Relaxed structures from a DFT study of a free-standing (011) film of 8 cation layers cut from polar orthorhombic (Pca21) Hf0.5Zr0.5O2; polar axis c, Hf and Zr in alternate planes, with 1 × (3 O replaced by 2 N) on each face per 37 Å² cell

They can include metastable forms, forms that only their symmetry keeps from distorting, and reference structures, such as a clean host or a free molecule. Many lattices were held, and may come from another functional. Learned potentials proposed many of the starting structures, and made any amorphous part.

A film (8 Hf, 4 N, 26 O and 8 Zr atoms), relaxed in r2SCAN+rVV10:
46
Lattice="5.2481 0 0 0.0182 7.1418 0 0 0 27.8" pbc="T T F"
O 0.125 1.613 7.01
O 1.15 5.274 7.416
O 3.94 5.022 7.836
Hf 5.13 6.899 7.776
Zr 0.022 3.432 7.877
O 3.341 0.214 8.605
Zr 2.368 5.391 9.135
N 1.442 3.413 9.342
N 0.953 7.097 9.448
O 4.124 2.842 9.53
Hf 2.418 1.573 9.766
O 3.931 5.31 10.864
Hf 0.066 3.615 11.091
O 1.338 5.258 11.198
O 3.451 0.947 11.407
O 0.954 1.717 11.414
Zr 0.042 6.945 11.415
O 3.872 3.349 12.621
Hf 2.729 5.157 12.822
O 1.223 3.619 13.032
Zr 2.393 1.835 13.072
O 4.388 6.271 13.227
O 1.594 6.943 13.174
O 3.819 1.52 14.529
Zr 4.989 3.472 14.742
O 1.192 1.784 14.816
O 3.159 4.475 14.816
Hf 0.132 7.084 14.841
O 0.64 5.134 15.332
O 3.939 6.841 16.27
Hf 2.746 1.637 16.445
O 1.337 0.013 16.595
O 4.456 2.841 16.672
Zr 2.425 5.199 16.782
O 1.77 3.209 17.195
Zr 5.063 6.865 18.082
O 3.264 1.015 18.328
N 3.816 5.137 18.357
N 1.14 5.336 18.549
Hf 5.255 3.491 18.636
O 0.584 1.34 19.042
Zr 2.379 1.568 20.016
Hf 2.562 4.98 19.968
O 3.765 3.146 20.078
O 1.282 3.398 20.335
O 2.659 6.844 20.79

A film (8 Hf, 4 N, 26 O and 8 Zr atoms), relaxed in r2SCAN+rVV10:
46
Lattice="5.2481 0 0 0.0182 7.1418 0 0 0 27.7" pbc="T T F"
O 0.099 1.6 6.975
O 1.121 5.258 7.383
Hf 5.102 6.886 7.744
Zr 5.243 3.416 7.847
O 3.913 5.005 7.804
O 3.308 0.201 8.561
Zr 2.338 5.382 9.097
N 1.419 3.398 9.312
N 0.922 7.086 9.415
O 4.103 2.823 9.502
Hf 2.391 1.555 9.73
O 3.907 5.29 10.836
Hf 0.051 3.603 11.058
O 1.318 5.253 11.157
O 3.426 0.928 11.372
O 0.93 1.699 11.383
Zr 0.022 6.93 11.403
O 3.866 3.333 12.607
Hf 2.717 5.156 12.768
Zr 2.379 1.819 13.032
O 1.22 3.609 12.983
O 1.58 6.929 13.149
O 4.381 6.239 13.198
O 3.782 1.499 14.505
Zr 4.958 3.432 14.683
O 1.166 1.8 14.77
O 3.134 4.486 14.789
Hf 0.143 7.071 14.854
O 0.619 5.069 15.294
O 3.91 6.825 16.244
Hf 2.672 1.596 16.402
O 4.457 2.803 16.637
Zr 2.403 5.225 16.638
N 1.34 7.104 16.604
O 1.759 3.216 17.219
Zr 5.051 6.877 18.021
O 3.32 1.059 18.317
N 3.835 5.107 18.296
Hf 5.235 3.418 18.556
O 1.128 5.297 18.562
O 0.591 1.298 19.078
Hf 2.63 4.926 19.915
Zr 2.4 1.544 19.984
O 3.805 3.147 20.093
O 1.311 3.397 20.24
O 2.671 6.791 20.725

A film (8 Hf, 4 N, 26 O and 8 Zr atoms), relaxed in r2SCAN+rVV10:
46
Lattice="5.2481 0 0 0.0182 7.1418 0 0 0 27.8" pbc="T T F"
O 0.137 1.623 7.005
O 1.162 5.282 7.41
O 3.952 5.032 7.831
Hf 5.143 6.908 7.772
Zr 0.033 3.441 7.874
O 3.356 0.224 8.602
Zr 2.38 5.399 9.128
N 1.455 3.422 9.337
N 0.967 7.105 9.443
O 4.137 2.854 9.528
Hf 2.429 1.582 9.761
O 3.937 5.318 10.865
Hf 0.078 3.62 11.092
O 1.344 5.264 11.193
O 3.465 0.964 11.401
O 0.965 1.726 11.407
Zr 0.057 6.957 11.413
O 3.898 3.362 12.634
Hf 2.746 5.168 12.803
O 1.255 3.622 13.033
Zr 2.41 1.836 13.073
O 4.396 6.297 13.218
O 1.606 6.951 13.162
O 3.814 1.535 14.533
Zr 5.005 3.462 14.75
O 1.19 1.78 14.821
O 3.184 4.523 14.813
Hf 0.14 7.084 14.842
O 0.652 5.136 15.317
O 3.953 6.873 16.263
Hf 2.731 1.646 16.47
O 1.382 7.119 16.598
O 4.448 2.856 16.657
Zr 2.473 5.193 16.715
O 1.781 3.269 17.163
Zr 5.057 6.915 18.09
O 3.273 1.04 18.326
N 3.816 5.156 18.338
O 1.147 5.325 18.53
Hf 5.233 3.383 18.694
N 0.582 1.344 19.066
Zr 2.324 1.536 20.038
Hf 2.601 4.975 19.96
O 3.744 3.194 20.113
O 1.264 3.494 20.328
O 2.65 6.802 20.795

A film (8 Hf, 4 N, 26 O and 8 Zr atoms), relaxed in r2SCAN+rVV10:
46
Lattice="5.2481 0 0 0.0182 7.1418 0 0 0 27.8" pbc="T T F"
O 0.133 1.616 7.022
O 1.157 5.274 7.428
O 3.947 5.025 7.847
Hf 5.138 6.901 7.788
Zr 0.029 3.434 7.892
O 3.351 0.217 8.616
Zr 2.375 5.392 9.145
N 1.451 3.415 9.354
O 4.134 2.847 9.546
N 0.962 7.097 9.459
Hf 2.426 1.575 9.776
O 3.936 5.311 10.884
Hf 0.076 3.613 11.111
O 1.343 5.257 11.212
O 3.463 0.957 11.416
O 0.964 1.719 11.425
Zr 0.055 6.948 11.43
O 3.896 3.354 12.651
Hf 2.745 5.16 12.824
Zr 2.41 1.831 13.085
O 1.253 3.615 13.053
O 4.39 6.296 13.236
O 1.603 6.943 13.179
O 3.816 1.526 14.55
O 1.195 1.769 14.832
Zr 5.006 3.456 14.782
O 3.187 4.516 14.835
Hf 0.139 7.084 14.855
O 0.651 5.14 15.331
O 3.949 6.859 16.285
Hf 2.735 1.643 16.477
O 1.357 7.129 16.636
O 4.46 2.833 16.677
Zr 2.441 5.18 16.74
O 1.795 3.259 17.155
Zr 5.018 6.888 18.101
O 3.287 1.044 18.345
N 3.79 5.167 18.346
O 1.114 5.332 18.561
Hf 5.146 3.414 18.75
O 0.605 1.335 19.025
Hf 2.609 4.938 20.019
Zr 2.415 1.617 20.087
N 3.762 3.177 20.21
O 1.242 3.446 20.301
O 2.718 6.83 20.778

A film (8 Hf, 4 N, 26 O and 8 Zr atoms), relaxed in r2SCAN+rVV10:
46
Lattice="5.2481 0 0 0.0182 7.1418 0 0 0 27.8" pbc="T T F"
O 0.118 1.609 7.023
O 1.145 5.268 7.431
Hf 5.125 6.894 7.79
Zr 0.017 3.426 7.893
O 3.935 5.017 7.851
O 3.338 0.209 8.62
Zr 2.363 5.386 9.148
N 1.439 3.407 9.357
O 4.123 2.838 9.547
N 0.949 7.093 9.461
Hf 2.416 1.569 9.781
O 3.925 5.302 10.887
Hf 0.064 3.608 11.111
O 1.331 5.252 11.211
O 3.45 0.947 11.421
O 0.955 1.713 11.43
Zr 0.043 6.942 11.429
O 3.881 3.34 12.648
Hf 2.733 5.153 12.828
Zr 2.392 1.828 13.091
O 1.235 3.613 13.051
O 4.378 6.291 13.238
O 1.591 6.937 13.182
O 3.808 1.52 14.571
O 1.18 1.769 14.825
Zr 4.993 3.46 14.779
O 3.18 4.5 14.825
Hf 0.117 7.088 14.851
O 0.668 5.141 15.322
O 3.955 6.81 16.303
Hf 2.762 1.631 16.491
O 1.332 0.012 16.612
O 4.466 2.869 16.696
Zr 2.361 5.195 16.742
O 1.815 3.245 17.129
Zr 5.1 6.901 18.116
O 3.299 1.004 18.348
O 3.751 5.187 18.336
N 1.081 5.308 18.557
Hf 5.221 3.424 18.737
O 0.66 1.378 18.978
Hf 2.54 4.94 20.02
Zr 2.455 1.624 20.09
N 3.758 3.213 20.118
O 1.248 3.398 20.397
O 2.757 6.82 20.777
